Relaxed structures: R-3m NaInS2(10-14) on I-4 Cu2ZnSnS4(001)

2 cells of NaInS2(10-14) on 2 of Cu2ZnSnS4(001), with [1-210] along [110]; the film is strained by +0.2% and −3.4% in the plane and +1.1% along its normal. The learned potential PET-MAD placed the film on the substrate, for up to three pairs of terminations. DFT then relaxed up to 6 Å on each side of the interface, with the rest of the substrate held and the rest of the film rigid, and the same atoms of each slab alone.

The interface (20 Cu, 14 In, 14 Na, 68 S, 10 Sn and 10 Zn atoms), relaxed in r2SCAN+rVV10:
136
Lattice="5.3958 5.3958 0 -5.3958 5.3958 0 0 0 60.48" pbc="T T F"
Sn -2.011 4.812 7.695
Cu -0.123 2.827 8.614
S 1.45 4.235 8.813
S 3.944 6.588 8.814
S -4.053 4.078 8.915
S -1.204 6.821 8.896
Zn 2.673 2.724 9.985
Cu 0.039 0.102 10.086
Cu -0.026 5.345 10.147
Zn 2.616 7.963 10.07
S 4.023 4.155 11.43
S -1.45 4.073 11.501
S 1.371 6.588 11.52
S -3.949 6.685 11.485
Sn 0.007 2.693 12.827
Sn -0.009 8.102 12.811
Cu -2.689 5.389 12.869
Cu 2.738 5.356 12.863
S -3.968 4.091 14.261
S 1.427 4.091 14.261
S -1.427 6.701 14.261
S 3.968 6.701 14.261
Zn 0 0 15.561
Cu -2.698 2.698 15.561
Cu 2.698 2.698 15.561
Zn 0 5.396 15.561
S 1.305 1.427 16.861
S -1.305 3.968 16.861
S 1.305 6.823 16.861
S -1.305 9.364 16.861
Cu 0 2.698 18.253
Sn -2.698 5.396 18.253
Sn 2.698 5.396 18.253
Cu 0 8.094 18.253
S -1.27 1.393 19.645
S 1.27 4.003 19.645
S -1.27 6.789 19.645
S 1.27 9.399 19.645
Cu 0 0 20.945
Zn -2.698 2.698 20.945
Zn 2.698 2.698 20.945
Cu 0 5.396 20.945
S -1.393 4.125 22.245
S 4.003 4.125 22.245
S -4.003 6.666 22.245
S 1.393 6.666 22.245
Sn 0 2.698 23.638
Cu -2.698 5.396 23.638
Cu 2.698 5.396 23.638
Sn 0 8.094 23.638
S -3.968 4.091 25.03
S 1.427 4.091 25.03
S -1.427 6.701 25.03
S 3.968 6.701 25.03
Zn 0 0 26.33
Cu -2.698 2.698 26.33
Cu 2.698 2.698 26.33
Zn 0 5.396 26.33
S 1.305 1.427 27.63
S -1.305 3.968 27.63
S 1.305 6.823 27.63
S -1.305 9.364 27.63
Cu -0.022 2.683 29.004
Sn -2.77 5.314 29.036
Sn 2.725 5.438 29.027
Cu 0.109 8.205 29.021
S -1.131 6.673 30.228
S 1.336 3.94 30.34
S -1.316 1.473 30.436
S 1.222 9.44 30.586
Zn -2.443 7.919 31.54
Cu -0.03 5.317 31.686
Cu 5.246 5.47 31.854
Zn 2.681 8.031 31.935
S 1.312 1.577 32.947
S 3.921 4.02 33.025
S -1.372 4.093 33.15
S 1.195 6.736 33.154
Sn 1.458 4.159 33.443
Cu -2.243 6.076 33.767
S -1.41 6.664 35.83
Na 1.127 1.371 35.876
Na 4 4.085 35.856
S 1.139 4.196 35.904
In 1.154 6.954 35.862
S 1.303 9.454 35.868
In -1.58 4.073 35.959
S 3.775 6.878 36.034
S -1.438 4.085 38.604
S 1.186 6.744 38.572
Na -1.59 6.861 38.659
In 3.806 6.86 38.661
Na 1.137 9.561 38.674
S 1.039 1.576 38.804
In 1.131 4.18 38.826
S 3.725 4.242 38.808
S 1.113 4.188 41.373
S 3.811 6.886 41.373
In 1.024 1.564 41.486
Na -1.673 4.264 41.487
In 3.722 4.262 41.486
Na 1.025 6.962 41.487
S -1.762 7.036 41.6
S 0.936 9.734 41.6
S 1.017 1.586 44.144
S 3.715 4.284 44.144
Na 0.929 4.36 44.258
In -1.77 7.056 44.257
Na 3.627 7.058 44.258
In 0.928 9.754 44.257
S -1.858 4.434 44.371
S 0.84 7.132 44.371
S -1.777 7.078 46.916
S 0.921 9.776 46.916
Na 0.833 1.758 47.029
In -1.866 4.454 47.028
Na 3.531 4.456 47.029
In 0.832 7.152 47.028
S 0.744 4.53 47.142
S 3.442 7.228 47.142
S -1.873 4.456 49.703
S 0.825 7.154 49.703
S 0.666 1.914 49.799
In 0.725 4.554 49.811
S 3.364 4.612 49.799
In 3.423 7.252 49.811
Na -1.942 7.222 49.856
Na 0.756 9.92 49.856
In 0.747 1.834 52.343
In 3.445 4.532 52.343
S 0.8 4.481 52.465
S 3.498 7.179 52.465
Na -2.031 4.612 52.63
Na 0.667 7.31 52.63
S -2.149 7.427 52.806
S 0.549 10.125 52.806

The strained slab of R-3m NaInS2(10-14) alone (14 In, 14 Na and 28 S atoms), relaxed in r2SCAN+rVV10:
56
Lattice="5.3958 5.3958 0 -5.3958 5.3958 0 0 0 30.24" pbc="T T F"
S -1.379 6.668 6.572
S 1.318 9.367 6.573
Na 1.198 1.387 6.744
Na 3.901 4.088 6.745
S 1.07 4.217 6.911
S 3.768 6.916 6.912
In -1.576 4.169 7.033
In 1.12 6.865 7.034
Na -1.586 6.872 9.516
Na 1.113 9.57 9.515
S -1.494 4.084 9.578
In 1.142 4.146 9.569
S 1.203 6.782 9.578
In 3.839 6.844 9.569
S 1.043 1.545 9.674
S 3.741 4.243 9.675
S 1.127 4.168 12.235
S 3.824 6.866 12.235
In 1.037 1.545 12.348
Na -1.66 4.244 12.349
In 3.735 4.242 12.348
Na 1.038 6.942 12.349
S -1.749 7.016 12.462
S 0.949 9.714 12.462
S 1.03 1.567 15.006
S 3.728 4.264 15.006
Na 0.942 4.34 15.12
In -1.757 7.036 15.119
Na 3.64 7.038 15.12
In 0.941 9.734 15.119
S -1.845 4.414 15.233
S 0.853 7.112 15.233
S -1.764 7.058 17.777
S 0.934 9.756 17.777
Na 0.846 1.738 17.891
In -1.853 4.435 17.89
Na 3.544 4.436 17.891
In 0.845 7.133 17.89
S 0.757 4.511 18.004
S 3.455 7.208 18.004
S -1.86 4.436 20.566
S 0.838 7.134 20.566
S 0.68 1.895 20.66
In 0.738 4.535 20.673
S 3.378 4.593 20.66
Na -1.929 7.203 20.718
In 3.436 7.233 20.673
Na 0.769 9.901 20.718
In 0.76 1.814 23.205
In 3.458 4.512 23.205
S 0.813 4.462 23.327
S 3.511 7.16 23.327
Na -2.018 4.592 23.493
Na 0.68 7.29 23.493
S -2.136 7.407 23.668
S 0.562 10.105 23.668

The interface (20 Cu, 14 In, 14 Na, 68 S, 10 Sn and 10 Zn atoms), relaxed in r2SCAN+rVV10:
136
Lattice="5.3958 5.3958 0 -5.3958 5.3958 0 0 0 60.48" pbc="T T F"
Cu 2.668 2.717 7.851
Zn 0.033 10.752 8.023
S -1.291 3.991 8.411
S 1.276 6.786 8.406
S 1.306 1.464 8.806
S -1.312 9.31 8.802
Cu -0.228 2.874 10.023
Sn -2.445 5.202 9.998
Sn 2.458 5.595 9.988
Cu 0.237 7.917 10.02
S -1.304 1.371 11.394
S 1.247 4.002 11.392
S -1.238 6.794 11.398
S 1.303 9.428 11.39
Zn -2.701 2.701 12.701
Zn 2.698 2.699 12.672
Cu 0.001 5.392 12.715
Cu 5.391 5.397 12.684
S -1.393 4.125 13.991
S 4.003 4.125 13.991
S -4.003 6.666 13.991
S 1.393 6.666 13.991
Sn 0 2.698 15.383
Cu -2.698 5.396 15.383
Cu 2.698 5.396 15.383
Sn 0 8.094 15.383
S -3.968 4.091 16.776
S 1.427 4.091 16.776
S -1.427 6.701 16.776
S 3.968 6.701 16.776
Zn 0 0 18.075
Cu -2.698 2.698 18.075
Cu 2.698 2.698 18.075
Zn 0 5.396 18.075
S 1.305 1.427 19.375
S -1.305 3.968 19.375
S 1.305 6.823 19.375
S -1.305 9.364 19.375
Cu 0 2.698 20.768
Sn -2.698 5.396 20.768
Sn 2.698 5.396 20.768
Cu 0 8.094 20.768
S -1.27 1.393 22.16
S 1.27 4.003 22.16
S -1.27 6.789 22.16
S 1.27 9.399 22.16
Cu 0 0 23.46
Zn -2.698 2.698 23.46
Zn 2.698 2.698 23.46
Cu 0 5.396 23.46
S -1.393 4.125 24.76
S 4.003 4.125 24.76
S -4.003 6.666 24.76
S 1.393 6.666 24.76
Sn 0 2.698 26.152
Cu -2.698 5.396 26.152
Cu 2.698 5.396 26.152
Sn 0 8.094 26.152
S -3.968 4.091 27.545
S 1.427 4.091 27.545
S -1.427 6.701 27.545
S 3.968 6.701 27.545
Zn 0.02 0.024 28.845
Cu -2.696 8.091 28.837
Cu 2.69 8.088 28.849
Zn -0.007 5.388 28.862
S -1.231 9.303 30.099
S 1.262 1.498 30.151
S -1.355 3.988 30.159
S 1.372 6.757 30.162
Sn 2.76 5.261 31.534
Sn -2.705 5.491 31.542
Cu -0.035 2.796 31.607
Cu 0.107 8.057 31.562
S -1.383 1.46 32.915
S -1.208 6.761 32.908
S 1.052 9.687 32.893
S 1.54 3.753 32.97
Zn 2.036 7.787 33.521
Cu -0.243 4.862 33.626
S -1.274 4.163 35.559
S 1.459 6.974 35.611
Na -1.375 7.043 35.675
In 1.383 4.321 35.825
Na -4.057 4.426 35.766
In -1.287 1.617 35.91
S 1.286 1.744 35.929
S 3.961 4.446 35.919
S 1.334 4.4 38.442
S -1.359 1.679 38.498
Na -1.435 4.457 38.497
Na 1.262 7.17 38.544
In 1.274 1.76 38.563
In 3.966 4.441 38.557
S -4.209 4.536 38.657
S -1.511 7.229 38.65
S 1.259 1.772 41.206
S 3.957 4.47 41.206
Na -1.527 1.848 41.32
In -4.226 4.544 41.319
Na 1.171 4.545 41.32
In -1.528 7.242 41.319
S -1.616 4.62 41.433
S 1.082 7.318 41.433
S -4.232 4.566 43.978
S -1.535 7.264 43.978
Na 1.075 1.944 44.091
In -1.624 4.64 44.09
Na 3.773 4.642 44.091
In 1.074 7.338 44.09
S -1.712 2.018 44.204
S 0.986 4.716 44.204
S -1.631 4.662 46.749
S 1.067 7.36 46.749
In -1.72 2.038 46.862
Na -4.417 4.738 46.863
In 0.977 4.736 46.862
Na -1.719 7.436 46.863
S 0.89 2.114 46.976
S 3.587 4.812 46.976
S -1.727 2.04 49.537
S 0.971 4.738 49.537
In 0.871 2.138 49.644
In 3.569 4.836 49.644
S -4.583 4.894 49.632
S -1.885 7.592 49.632
Na -1.796 4.806 49.689
Na 0.902 7.504 49.689
In -4.503 4.814 52.176
In -1.805 7.511 52.176
S 0.946 2.065 52.298
S 3.644 4.763 52.298
Na -1.885 2.196 52.464
Na 0.813 4.894 52.464
S -2.003 5.011 52.639
S 0.695 7.709 52.639
